Relaxed structures from a DFT study of Zn on Ga's site at the Ga core of the 90° Shockley partial in GaP (F-43m)

They can include metastable forms and reference structures, such as a clean host or a free molecule. Learned potentials proposed many of the starting structures, and made any amorphous part.

The defect in the dipole's cell (Ga287P288Zn, charge +2, net moment 1 μB), relaxed in r2SCAN:
576
Lattice="18.8726 -18.9398 0.0166 21.1277 18.9398 -0.0294 0 0 15.4207" pbc="T T T"
P 19.651 -16.178 0.013
Ga 21.853 -15.375 0.015
P 15.073 -13.018 0.012
P 21.751 -13.014 0.011
Ga 17.305 -12.226 0.013
Ga 23.945 -12.189 0.006
P 10.557 -9.87 0.021
P 17.275 -9.86 0.008
P 23.921 -9.839 0.003
Ga 19.505 -9.074 0.006
P 19.542 -6.709 0.002
P 26.156 -6.709 0
Ga 28.374 -5.957 0.018
Ga 8.277 -5.882 0.016
Ga 21.771 -5.916 0
P 28.439 -3.591 0.013
P 8.207 -3.512 0.012
Ga 3.665 -2.763 0.013
P 17.802 -0.412 0.003
Ga 1.062 0.399 0.015
Ga 7.748 0.415 0.035
Ga 13.819 0.632 -0.001
P 34.083 2.71 0.003
P 20.323 2.758 -0.009
Ga 22.572 3.564 -0.011
Ga 36.309 3.559 -0.011
P 16.051 5.943 -0.003
P 22.678 5.922 -0.005
P 29.429 5.858 0.032
Ga 18.27 6.714 -0.008
Ga 24.922 6.703 0
Ga 31.676 6.677 0
P 11.67 9.062 -0.012
P 18.289 9.067 -0.001
P 24.957 9.07 -0.003
Ga 13.879 9.821 0.023
Ga 20.503 9.863 -0.008
Ga 27.194 9.86 0.01
P 20.466 12.224 -0.011
P 27.175 12.234 -0.006
Ga 16.052 12.947 -0.008
Ga 22.682 13.015 -0.013
P 22.575 15.377 -0.022
Ga 18.129 16.148 -0.021
P 3.319 -0.406 0.065
Ga 29.415 3.47 0.086
P 13.853 12.165 0.066
Ga 30.661 -2.892 0.222
P 31.266 -0.6 0.748
P 33.332 -0.601 1.64
Zn 10.604 0.658 1.683
P 11.732 -3.45 1.821
P 16.33 -16.174 1.935
Ga 18.546 -15.372 1.94
P 18.43 -13.015 1.937
P 25.046 -12.984 1.921
Ga 13.913 -12.262 1.941
Ga 20.645 -12.224 1.935
P 13.908 -9.875 1.936
P 20.613 -9.864 1.931
P 27.215 -9.843 1.918
Ga 16.152 -9.08 1.937
Ga 22.825 -9.069 1.931
Ga 29.438 -9.13 1.927
P 29.431 -6.799 1.933
P 9.443 -6.653 1.941
P 16.193 -6.704 1.939
P 22.856 -6.711 1.926
Ga 18.44 -5.923 1.93
Ga 25.07 -5.932 1.924
Ga 11.696 -5.844 1.89
P 18.564 -3.555 1.931
P 25.164 -3.572 1.917
P 4.836 -3.535 1.948
Ga 33.753 -2.923 1.931
Ga 14.059 -2.761 1.891
Ga 20.815 -2.754 1.919
Ga 27.379 -2.821 1.933
P 27.705 -0.462 1.863
P 21.133 -0.399 1.9
Ga 16.744 0.407 1.927
Ga 23.403 0.407 1.852
Ga 37.764 0.409 1.894
P 4.087 2.764 1.926
P 17.001 2.759 1.918
P 23.689 2.758 1.905
P 10.498 2.932 1.868
Ga 32.839 3.428 1.931
Ga 25.974 3.52 1.915
Ga 6.254 3.609 1.887
Ga 19.24 3.555 1.916
Ga 12.68 3.667 1.941
P 32.793 5.831 1.92
P 19.346 5.913 1.921
P 26.049 5.892 1.922
P 12.755 5.993 1.919
Ga 14.971 6.72 1.932
Ga 21.573 6.713 1.921
Ga 8.361 6.764 1.881
P 14.982 9.06 1.946
P 21.609 9.076 1.922
P 28.33 9.055 1.938
Ga 17.188 9.844 1.929
Ga 23.838 9.868 1.923
P 17.151 12.197 1.929
P 23.814 12.235 1.917
Ga 19.349 13 1.918
Ga 26.044 13.035 1.922
P 19.24 15.359 1.906
Ga 21.434 16.165 1.904
P 21.123 18.527 1.907
Ga 9.436 -9.05 1.952
Ga 31.628 -6.052 2.037
Ga 7.072 -2.712 1.972
P 14.441 -0.398 1.958
Ga 4.463 0.414 1.963
Ga 28.307 6.664 1.964
P 6.787 -0.341 2.054
P 30.49 2.652 2.065
P 31.588 -3.716 2.171
Ga 29.859 0.364 2.373
P 11.15 -0.381 3.674
Ga 26.597 0.384 3.741
Ga 34.305 0.384 3.714
P 12.809 -6.649 3.842
P 28.329 -3.766 3.848
P 21.889 -3.558 3.843
Ga 17.453 -2.753 3.849
Ga 24.115 -2.766 3.84
Ga 10.693 -2.709 3.816
P 24.387 -0.409 3.812
P 36.605 -0.417 3.76
Ga 1.092 0.403 3.839
Ga 20.044 0.404 3.836
P 34.054 2.733 3.837
P 13.719 2.78 3.835
P 20.327 2.757 3.838
Ga 36.303 3.547 3.825
Ga 22.578 3.555 3.833
Ga 9.477 3.736 3.806
P 22.685 5.92 3.843
P 9.452 6.051 3.823
Ga 24.93 6.706 3.846
Ga 11.67 6.76 3.849
P 24.969 9.08 3.847
Ga 20.495 9.854 3.85
P 20.46 12.215 3.845
P 27.21 12.271 3.848
Ga 22.675 13.008 3.842
P 22.563 15.369 3.833
Ga 18.13 16.168 3.824
P 19.659 -16.178 3.865
Ga 21.859 -15.373 3.868
P 15.069 -13.03 3.863
P 21.747 -13.02 3.863
Ga 17.302 -12.235 3.862
Ga 23.947 -12.225 3.859
P 10.556 -9.879 3.875
P 17.277 -9.87 3.859
P 23.908 -9.875 3.857
Ga 19.506 -9.08 3.857
Ga 26.111 -9.1 3.85
Ga 12.791 -9.045 3.858
P 26.114 -6.763 3.853
P 19.546 -6.717 3.853
Ga 28.336 -6.085 3.86
Ga 15.072 -5.886 3.859
Ga 21.77 -5.92 3.85
Ga 8.326 -5.821 3.877
P 34.845 -3.62 3.875
P 15.157 -3.505 3.86
P 8.334 -3.407 3.881
Ga 3.646 -2.772 3.865
P 3.336 -0.408 3.857
P 17.759 -0.397 3.875
Ga 13.395 0.438 3.912
P 27.07 2.712 3.867
P 7.303 2.907 3.861
Ga 15.943 3.555 3.855
P 16.035 5.91 3.857
P 29.423 5.851 3.918
Ga 18.253 6.697 3.851
Ga 31.677 6.664 3.856
P 11.666 9.09 3.854
P 18.283 9.053 3.852
Ga 13.887 9.811 3.883
Ga 27.211 9.882 3.858
P 13.871 12.144 3.923
Ga 16.052 12.963 3.862
Ga 29.399 3.463 3.983
Ga 30.445 -2.921 4.1
Ga 7.633 0.605 4.061
P 29.877 -0.613 4.643
Ga 10.056 0.622 5.431
P 27.8 -0.605 5.508
P 33.427 -0.467 5.69
Ga 23.367 0.417 5.749
Ga 37.74 0.399 5.698
P 10.505 2.89 5.724
P 21.136 18.538 5.73
P 16.308 -16.181 5.784
Ga 18.532 -15.383 5.79
P 18.421 -13.024 5.791
P 25.039 -12.974 5.802
Ga 13.948 -12.225 5.791
Ga 20.638 -12.232 5.792
P 13.925 -9.851 5.781
P 20.605 -9.872 5.787
P 27.214 -9.835 5.785
Ga 9.436 -9.054 5.803
Ga 16.165 -9.068 5.783
Ga 22.817 -9.077 5.782
Ga 29.434 -9.108 5.801
P 29.431 -6.774 5.808
P 9.445 -6.658 5.804
P 16.203 -6.699 5.773
P 22.844 -6.722 5.78
Ga 25.058 -5.956 5.78
Ga 11.701 -5.853 5.793
Ga 18.448 -5.919 5.775
P 4.806 -3.562 5.79
P 18.57 -3.555 5.764
P 25.131 -3.604 5.776
P 11.748 -3.458 5.798
Ga 27.342 -2.912 5.758
Ga 20.819 -2.755 5.767
Ga 33.736 -2.832 5.787
Ga 7.031 -2.744 5.794
Ga 14.063 -2.693 5.815
P 21.126 -0.401 5.757
Ga 4.326 0.413 5.806
Ga 16.651 0.406 5.813
P 4.07 2.771 5.787
P 17.012 2.755 5.776
P 23.669 2.766 5.768
Ga 19.245 3.549 5.768
Ga 25.939 3.547 5.767
Ga 32.923 3.536 5.804
Ga 6.238 3.622 5.816
Ga 12.728 3.615 5.778
P 19.351 5.911 5.775
P 26.037 5.911 5.781
P 32.843 5.902 5.781
P 12.747 5.957 5.768
Ga 14.963 6.708 5.79
Ga 21.577 6.706 5.771
Ga 28.293 6.688 5.819
Ga 8.358 6.771 5.764
P 14.979 9.051 5.807
P 21.609 9.069 5.775
P 28.325 9.069 5.794
Ga 17.188 9.834 5.781
Ga 23.837 9.856 5.775
P 17.158 12.184 5.779
P 23.805 12.222 5.77
Ga 19.351 13.007 5.771
Ga 26.031 13.013 5.772
P 19.241 15.37 5.756
Ga 21.437 16.173 5.759
Ga 31.638 -6.04 5.863
P 31.607 -3.7 5.947
P 6.551 -0.401 5.872
P 14.345 -0.331 5.909
P 30.685 2.699 5.925
Ga 31.287 0.406 6.229
P 9.75 -0.405 7.511
Ga 10.406 -2.714 7.643
P 24.535 -0.405 7.616
Ga 26.845 0.388 7.575
Ga 34.544 0.37 7.571
P 19.645 -16.18 7.72
Ga 21.843 -15.375 7.73
P 15.074 -13.02 7.722
P 21.747 -13.015 7.721
Ga 17.306 -12.227 7.721
Ga 23.938 -12.185 7.719
P 10.558 -9.871 7.734
P 17.276 -9.861 7.714
P 23.919 -9.836 7.712
Ga 12.801 -9.069 7.714
Ga 19.506 -9.074 7.714
Ga 26.128 -9.052 7.709
P 12.842 -6.69 7.696
P 19.543 -6.709 7.707
P 26.155 -6.703 7.712
Ga 28.374 -5.956 7.729
Ga 8.263 -5.903 7.733
Ga 15.098 -5.913 7.704
Ga 21.77 -5.915 7.707
P 28.439 -3.589 7.723
P 34.838 -3.645 7.701
P 8.177 -3.538 7.738
P 15.222 -3.547 7.691
P 21.891 -3.549 7.698
Ga 3.663 -2.763 7.729
Ga 17.492 -2.761 7.696
Ga 24.122 -2.751 7.696
P 17.823 -0.41 7.678
P 36.753 -0.423 7.66
Ga 1.073 0.399 7.717
Ga 20.058 0.405 7.675
P 27.105 2.733 7.671
P 34.084 2.71 7.713
P 7.329 2.788 7.72
P 20.33 2.759 7.696
P 13.814 2.891 7.707
Ga 16.007 3.618 7.705
Ga 22.574 3.563 7.696
Ga 36.311 3.558 7.699
Ga 9.476 3.668 7.678
P 22.679 5.921 7.703
P 29.428 5.858 7.743
P 9.454 5.998 7.678
P 16.073 5.956 7.713
Ga 11.668 6.734 7.697
Ga 18.281 6.728 7.705
Ga 24.921 6.7 7.71
Ga 31.676 6.676 7.711
P 11.667 9.066 7.701
P 18.297 9.078 7.71
P 24.954 9.066 7.708
Ga 13.878 9.822 7.736
Ga 20.508 9.869 7.703
Ga 27.19 9.852 7.721
P 20.468 12.229 7.7
P 27.163 12.223 7.708
Ga 16.052 12.948 7.702
Ga 22.683 13.018 7.699
P 22.575 15.38 7.689
Ga 18.131 16.149 7.689
P 3.338 -0.402 7.767
Ga 7.566 0.416 7.822
Ga 29.413 3.47 7.796
P 13.853 12.166 7.777
Ga 30.661 -2.891 7.933
Ga 13.371 0.594 7.92
P 31.266 -0.599 8.459
Ga 11.169 0.606 9.049
P 33.333 -0.6 9.35
P 11.777 -3.445 9.513
P 16.33 -16.174 9.646
P 18.429 -13.015 9.647
P 25.036 -12.974 9.633
Ga 20.643 -12.224 9.648
P 13.911 -9.879 9.645
P 20.611 -9.863 9.641
P 27.212 -9.84 9.629
Ga 16.155 -9.082 9.644
Ga 22.822 -9.066 9.642
Ga 29.434 -9.126 9.639
P 29.43 -6.795 9.644
P 16.198 -6.708 9.639
P 22.853 -6.707 9.636
Ga 18.443 -5.923 9.637
Ga 25.067 -5.926 9.635
Ga 11.711 -5.838 9.591
P 18.571 -3.556 9.631
P 25.16 -3.566 9.627
Ga 33.754 -2.922 9.642
Ga 20.82 -2.752 9.625
Ga 27.377 -2.82 9.643
Ga 14.123 -2.711 9.598
P 27.7 -0.46 9.572
P 14.645 -0.392 9.634
P 21.147 -0.398 9.593
Ga 16.84 0.402 9.629
Ga 23.411 0.408 9.554
Ga 37.773 0.409 9.603
P 4.066 2.762 9.639
P 10.554 2.848 9.562
P 17.045 2.762 9.626
P 23.692 2.76 9.614
Ga 32.839 3.427 9.642
Ga 25.975 3.522 9.625
Ga 6.225 3.622 9.621
Ga 19.261 3.562 9.628
Ga 12.713 3.693 9.602
P 32.793 5.83 9.63
P 19.361 5.92 9.631
P 26.051 5.894 9.632
P 12.764 6.013 9.635
Ga 14.982 6.73 9.638
Ga 21.582 6.718 9.632
Ga 8.353 6.768 9.596
P 21.614 9.08 9.632
P 28.334 9.058 9.649
Ga 17.192 9.851 9.639
Ga 23.84 9.869 9.634
P 17.153 12.203 9.639
P 23.813 12.235 9.63
Ga 19.352 13.004 9.629
Ga 26.041 13.034 9.638
P 19.242 15.363 9.617
Ga 21.436 16.168 9.617
P 21.138 18.531 9.617
Ga 18.546 -15.373 9.653
Ga 13.914 -12.265 9.651
Ga 9.439 -9.044 9.664
P 9.452 -6.646 9.653
Ga 31.628 -6.051 9.748
P 4.827 -3.538 9.664
Ga 7.055 -2.7 9.701
Ga 4.44 0.408 9.707
Ga 28.309 6.667 9.674
P 14.987 9.068 9.657
P 6.718 -0.343 9.844
P 30.488 2.652 9.775
P 31.589 -3.714 9.882
Ga 29.856 0.364 10.083
P 11.343 -0.356 11.245
Ga 34.308 0.385 11.424
P 12.816 -6.65 11.546
Ga 10.755 -2.656 11.485
P 24.383 -0.405 11.525
P 36.609 -0.415 11.469
Ga 13.544 0.411 11.518
Ga 26.594 0.385 11.453
P 34.054 2.733 11.547
P 13.751 2.776 11.508
Ga 36.304 3.547 11.537
Ga 15.959 3.56 11.54
Ga 22.59 3.561 11.547
Ga 9.457 3.691 11.487
P 9.459 6.021 11.509
P 22.561 15.37 11.547
Ga 18.13 16.169 11.536
P 19.654 -16.178 11.581
Ga 21.853 -15.376 11.587
P 15.07 -13.03 11.575
P 21.744 -13.02 11.577
Ga 17.303 -12.234 11.573
Ga 23.942 -12.22 11.573
P 10.559 -9.877 11.585
P 17.277 -9.869 11.57
P 23.905 -9.87 11.568
Ga 19.506 -9.079 11.569
Ga 26.108 -9.094 11.559
Ga 12.793 -9.044 11.565
P 26.112 -6.759 11.563
P 19.544 -6.714 11.564
Ga 28.334 -6.083 11.571
Ga 15.084 -5.9 11.563
Ga 21.769 -5.917 11.563
Ga 8.34 -5.788 11.584
P 28.327 -3.764 11.558
P 21.887 -3.554 11.555
P 34.845 -3.619 11.586
P 15.189 -3.527 11.558
P 8.366 -3.369 11.588
Ga 3.642 -2.768 11.583
Ga 17.48 -2.758 11.559
Ga 24.113 -2.762 11.552
P 3.327 -0.406 11.603
P 17.861 -0.408 11.57
Ga 1.09 0.403 11.566
Ga 20.109 0.406 11.552
P 27.07 2.714 11.578
P 20.346 2.762 11.553
P 7.28 2.884 11.556
P 16.047 5.914 11.562
P 22.693 5.925 11.555
P 29.424 5.853 11.628
Ga 18.262 6.702 11.556
Ga 24.936 6.712 11.558
Ga 31.678 6.666 11.566
Ga 11.664 6.765 11.553
P 11.663 9.094 11.565
P 18.287 9.056 11.562
P 24.976 9.087 11.558
Ga 13.886 9.813 11.591
Ga 20.498 9.857 11.56
Ga 27.218 9.893 11.569
P 13.87 12.146 11.634
P 20.461 12.217 11.556
P 27.222 12.284 11.558
Ga 16.052 12.964 11.573
Ga 22.675 13.009 11.555
Ga 29.399 3.464 11.694
Ga 30.444 -2.92 11.811
Ga 7.747 0.582 11.815
P 29.875 -0.613 12.354
Ga 9.98 0.617 12.856
P 27.798 -0.604 13.219
P 33.426 -0.467 13.399
Ga 37.735 0.399 13.413
P 10.5 2.863 13.395
Ga 12.686 3.611 13.397
Ga 8.361 6.763 13.447
P 21.126 18.537 13.449
P 16.307 -16.181 13.498
Ga 18.531 -15.382 13.505
P 18.421 -13.022 13.505
P 25.041 -12.975 13.51
Ga 13.947 -12.223 13.503
Ga 20.638 -12.231 13.504
P 20.604 -9.87 13.499
P 13.925 -9.849 13.493
P 27.215 -9.839 13.485
Ga 16.166 -9.07 13.496
Ga 22.816 -9.077 13.495
Ga 29.433 -9.108 13.511
Ga 9.439 -9.046 13.512
P 29.43 -6.774 13.518
P 16.204 -6.702 13.488
P 22.843 -6.721 13.492
P 9.451 -6.647 13.508
Ga 25.057 -5.956 13.492
Ga 18.448 -5.921 13.491
Ga 11.707 -5.844 13.49
P 4.818 -3.557 13.498
P 18.575 -3.557 13.486
P 25.129 -3.603 13.488
P 11.762 -3.449 13.489
Ga 27.34 -2.912 13.469
Ga 14.085 -2.763 13.51
Ga 20.824 -2.754 13.486
Ga 33.736 -2.831 13.498
Ga 7.039 -2.711 13.499
P 14.494 -0.404 13.493
P 21.139 -0.4 13.494
Ga 16.785 0.409 13.484
Ga 23.376 0.418 13.475
P 4.077 2.768 13.501
P 17.017 2.762 13.478
P 23.673 2.768 13.485
Ga 25.942 3.549 13.481
Ga 32.923 3.536 13.514
Ga 6.246 3.621 13.501
Ga 19.255 3.556 13.478
P 19.354 5.914 13.484
P 26.04 5.914 13.493
P 32.843 5.902 13.492
P 12.748 5.953 13.466
Ga 14.961 6.707 13.485
Ga 21.581 6.709 13.482
Ga 28.295 6.692 13.53
P 14.979 9.05 13.515
P 21.611 9.071 13.485
P 28.328 9.075 13.503
Ga 17.187 9.832 13.489
Ga 23.84 9.86 13.485
P 17.157 12.183 13.49
P 23.809 12.225 13.48
Ga 19.349 13.006 13.481
Ga 26.037 13.021 13.48
P 19.238 15.369 13.468
Ga 21.434 16.173 13.471
Ga 31.637 -6.04 13.573
P 6.559 -0.386 13.605
Ga 4.348 0.407 13.553
P 30.685 2.699 13.635
P 31.606 -3.7 13.657
Ga 31.287 0.406 13.937
P 10.074 -0.322 15.101
Ga 10.434 -2.658 15.336
P 24.538 -0.406 15.338
Ga 26.848 0.388 15.289
Ga 34.54 0.37 15.281
Ga 9.48 3.689 15.338
Ga 12.798 -9.063 15.425
Ga 26.132 -9.06 15.414
P 12.833 -6.681 15.407
Ga 15.094 -5.923 15.421
P 15.216 -3.553 15.418
P 21.893 -3.55 15.416
P 34.837 -3.646 15.412
Ga 17.489 -2.768 15.416
Ga 24.124 -2.753 15.41
P 36.747 -0.424 15.371
Ga 20.051 0.405 15.409
P 27.107 2.733 15.383
P 7.352 2.781 15.404
P 13.73 2.913 15.393
Ga 15.989 3.604 15.405
P 9.455 6.013 15.37
Ga 11.67 6.73 15.395
